Relaxed structures: AsTe

In AsTe, one As atom in 24 (site 1 of 3) was replaced by Si or S. All runs used one cell of 48 atoms, in which the atoms and the lattice relaxed.

AsTe (P-3m1), relaxed in rVV10 (our DFT code):
{"group": "P-3m1", "cell": {"a": 4.124, "c": 23.011}, "sites": [["As", "2c", 0, 0, 0.132], ["As", "2d", "1/3", "2/3", 0.2978], ["As", "2d", "1/3", "2/3", 0.5271], ["Te", "2c", 0, 0, 0.3683], ["Te", "2d", "1/3", "2/3", 0.0613], ["Te", "2d", "1/3", "2/3", 0.7851]]}

AsTe (P-3m1), relaxed in vdW-DF2 (VASP):
{"group": "P-3m1", "cell": {"a": 4.225, "c": 24.432}, "sites": [["As", "2c", 0, 0, 0.1329], ["As", "2d", "1/3", "2/3", 0.4741], ["As", "2d", "1/3", "2/3", 0.7047], ["Te", "2c", 0, 0, 0.3624], ["Te", "2d", "1/3", "2/3", 0.2142], ["Te", "2d", "1/3", "2/3", 0.9343]]}

AsTe (P-3m1), relaxed in r2SCAN+D3(BJ) (our DFT code):
{"group": "P-3m1", "cell": {"a": 4.007, "c": 22.888}, "sites": [["As", "2c", 0, 0, 0.1371], ["As", "2d", "1/3", "2/3", 0.2995], ["As", "2d", "1/3", "2/3", 0.5267], ["Te", "2c", 0, 0, 0.3697], ["Te", "2d", "1/3", "2/3", 0.067], ["Te", "2d", "1/3", "2/3", 0.7817]]}

AsTe (P-3m1), relaxed in rev-vdW-DF2 (CP2K):
{"group": "P-3m1", "cell": {"a": 4.096, "c": 22.89}, "sites": [["As", "2c", 0, 0, 0.1346], ["As", "2d", "1/3", "2/3", 0.4726], ["As", "2d", "1/3", "2/3", 0.7007], ["Te", "2c", 0, 0, 0.3706], ["Te", "2d", "1/3", "2/3", 0.217], ["Te", "2d", "1/3", "2/3", 0.9369]]}

S substituting for As (site 1 of 3) in AsTe (P-3m1), 1 in 24, relaxed in rVV10 (our DFT code):
{"group": "P3m1", "cell": {"a": 8.193, "c": 23.509}, "sites": [["As", "1a", 0, 0, 0.859], ["As", "1b", "1/3", "2/3", 0.4726], ["As", "1b", "1/3", "2/3", 0.6933], ["As", "1c", "2/3", "1/3", 0.2804], ["As", "1c", "2/3", "1/3", 0.5265], ["As", "3d", 0.1677, 0.3355, 0.5281], ["As", "3d", 0.1711, 0.3421, 0.3071], ["As", "3d", 0.3299, 0.165, 0.7048], ["As", "3d", 0.3309, 0.1655, 0.4752], ["As", "3d", 0.5028, 0.0056, 0.8687], ["As", "3d", 0.5033, 0.0066, 0.1412], ["S", "1a", 0, 0, 0.0845], ["Te", "1a", 0, 0, 0.3734], ["Te", "1a", 0, 0, 0.634], ["Te", "1b", "1/3", "2/3", 0.222], ["Te", "1b", "1/3", "2/3", 0.9336], ["Te", "1c", "2/3", "1/3", 0.069], ["Te", "1c", "2/3", "1/3", 0.7841], ["Te", "3d", 0.1663, 0.3327, 0.7834], ["Te", "3d", 0.1848, 0.3696, 0.0616], ["Te", "3d", 0.3275, 0.1637, 0.2151], ["Te", "3d", 0.331, 0.1655, 0.9362], ["Te", "3d", 0.5017, 0.0034, 0.6315], ["Te", "3d", 0.5041, 0.0082, 0.3696]]}

S substituting for As (site 1 of 3) in AsTe (P-3m1), 1 in 24, relaxed in vdW-DF2 (VASP):
{"group": "P3m1", "cell": {"a": 8.408, "c": 25.24}, "sites": [["As", "1a", 0, 0, 0.8445], ["As", "1b", "1/3", "2/3", 0.4745], ["As", "1b", "1/3", "2/3", 0.6845], ["As", "1c", "2/3", "1/3", 0.2711], ["As", "1c", "2/3", "1/3", 0.5248], ["As", "3d", 0.1674, 0.3349, 0.5266], ["As", "3d", 0.1739, 0.3477, 0.3086], ["As", "3d", 0.3257, 0.1629, 0.7089], ["As", "3d", 0.3305, 0.1653, 0.4766], ["As", "3d", 0.5039, 0.0078, 0.1419], ["As", "3d", 0.507, 0.0141, 0.8739], ["S", "1a", 0, 0, 0.0823], ["Te", "1a", 0, 0, 0.3709], ["Te", "1a", 0, 0, 0.6422], ["Te", "1b", "1/3", "2/3", 0.2253], ["Te", "1b", "1/3", "2/3", 0.934], ["Te", "1c", "2/3", "1/3", 0.0754], ["Te", "1c", "2/3", "1/3", 0.7882], ["Te", "3d", 0.1646, 0.3293, 0.7813], ["Te", "3d", 0.1842, 0.3683, 0.0652], ["Te", "3d", 0.3302, 0.1651, 0.9321], ["Te", "3d", 0.3323, 0.1662, 0.2125], ["Te", "3d", 0.5026, 0.0053, 0.6348], ["Te", "3d", 0.5033, 0.0066, 0.365]]}

S substituting for As (site 1 of 3) in AsTe (P-3m1), 1 in 24, relaxed in r2SCAN+D3(BJ) (our DFT code):
{"group": "P3m1", "cell": {"a": 7.971, "c": 23.343}, "sites": [["As", "1a", 0, 0, 0.8556], ["As", "1b", "1/3", "2/3", 0.4727], ["As", "1b", "1/3", "2/3", 0.6928], ["As", "1c", "2/3", "1/3", 0.2825], ["As", "1c", "2/3", "1/3", 0.5261], ["As", "3d", 0.1678, 0.3356, 0.5276], ["As", "3d", 0.1707, 0.3415, 0.308], ["As", "3d", 0.33, 0.165, 0.7041], ["As", "3d", 0.3308, 0.1654, 0.4754], ["As", "3d", 0.5023, 0.0047, 0.8646], ["As", "3d", 0.5028, 0.0056, 0.1456], ["S", "1a", 0, 0, 0.0802], ["Te", "1a", 0, 0, 0.3744], ["Te", "1a", 0, 0, 0.6339], ["Te", "1b", "1/3", "2/3", 0.2248], ["Te", "1b", "1/3", "2/3", 0.9296], ["Te", "1c", "2/3", "1/3", 0.0742], ["Te", "1c", "2/3", "1/3", 0.7821], ["Te", "3d", 0.1669, 0.3337, 0.7811], ["Te", "3d", 0.1885, 0.3769, 0.0657], ["Te", "3d", 0.3262, 0.1631, 0.2184], ["Te", "3d", 0.3306, 0.1653, 0.9315], ["Te", "3d", 0.5019, 0.0039, 0.6312], ["Te", "3d", 0.5041, 0.0081, 0.3704]]}

S substituting for As (site 1 of 3) in AsTe (P-3m1), 1 in 24, relaxed in HSE06+D3(BJ) (VASP):
{"group": "P3m1", "cell": {"a": 7.827, "c": 22.444}, "sites": [["As", "1a", 0, 0, 0.8647], ["As", "1b", "1/3", "2/3", 0.47], ["As", "1b", "1/3", "2/3", 0.6987], ["As", "1c", "2/3", "1/3", 0.2815], ["As", "1c", "2/3", "1/3", 0.5283], ["As", "3d", 0.1683, 0.3365, 0.528], ["As", "3d", 0.1699, 0.3397, 0.3079], ["As", "3d", 0.3322, 0.1661, 0.4747], ["As", "3d", 0.3322, 0.1661, 0.7012], ["As", "3d", 0.5013, 0.0027, 0.8647], ["As", "3d", 0.5019, 0.0037, 0.1425], ["S", "1a", 0, 0, 0.0825], ["Te", "1a", 0, 0, 0.3763], ["Te", "1a", 0, 0, 0.6289], ["Te", "1b", "1/3", "2/3", 0.2227], ["Te", "1b", "1/3", "2/3", 0.9316], ["Te", "1c", "2/3", "1/3", 0.0682], ["Te", "1c", "2/3", "1/3", 0.7808], ["Te", "3d", 0.1666, 0.3332, 0.7827], ["Te", "3d", 0.1897, 0.3794, 0.0632], ["Te", "3d", 0.3208, 0.1604, 0.2179], ["Te", "3d", 0.3327, 0.1663, 0.9371], ["Te", "3d", 0.5004, 0.0008, 0.6292], ["Te", "3d", 0.5052, 0.0103, 0.3728]]}

S substituting for As (site 1 of 3) in AsTe (P-3m1), 1 in 24, relaxed in rev-vdW-DF2 (CP2K):
{"group": "P3m1", "cell": {"a": 8.142, "c": 23.296}, "sites": [["As", "1a", 0, 0, 0.8714], ["As", "1b", "1/3", "2/3", 0.4712], ["As", "1b", "1/3", "2/3", 0.7074], ["As", "1c", "2/3", "1/3", 0.2836], ["As", "1c", "2/3", "1/3", 0.5288], ["As", "3d", 0.0013, 0.5006, 0.8618], ["As", "3d", 0.1676, 0.3351, 0.5273], ["As", "3d", 0.17, 0.34, 0.3073], ["As", "3d", 0.3332, 0.1666, 0.4746], ["As", "3d", 0.3366, 0.1683, 0.6983], ["As", "3d", 0.5022, 0.0045, 0.1432], ["S", "1a", 0, 0, 0.0904], ["Te", "1a", 0, 0, 0.3751], ["Te", "1a", 0, 0, 0.6287], ["Te", "1b", "1/3", "2/3", 0.2231], ["Te", "1b", "1/3", "2/3", 0.93], ["Te", "1c", "2/3", "1/3", 0.0701], ["Te", "1c", "2/3", "1/3", 0.7797], ["Te", "3d", 0.0035, 0.5017, 0.6302], ["Te", "3d", 0.1655, 0.331, 0.7828], ["Te", "3d", 0.1853, 0.3706, 0.0631], ["Te", "3d", 0.3254, 0.1627, 0.2173], ["Te", "3d", 0.3369, 0.1684, 0.9362], ["Te", "3d", 0.5042, 0.0085, 0.3715]]}
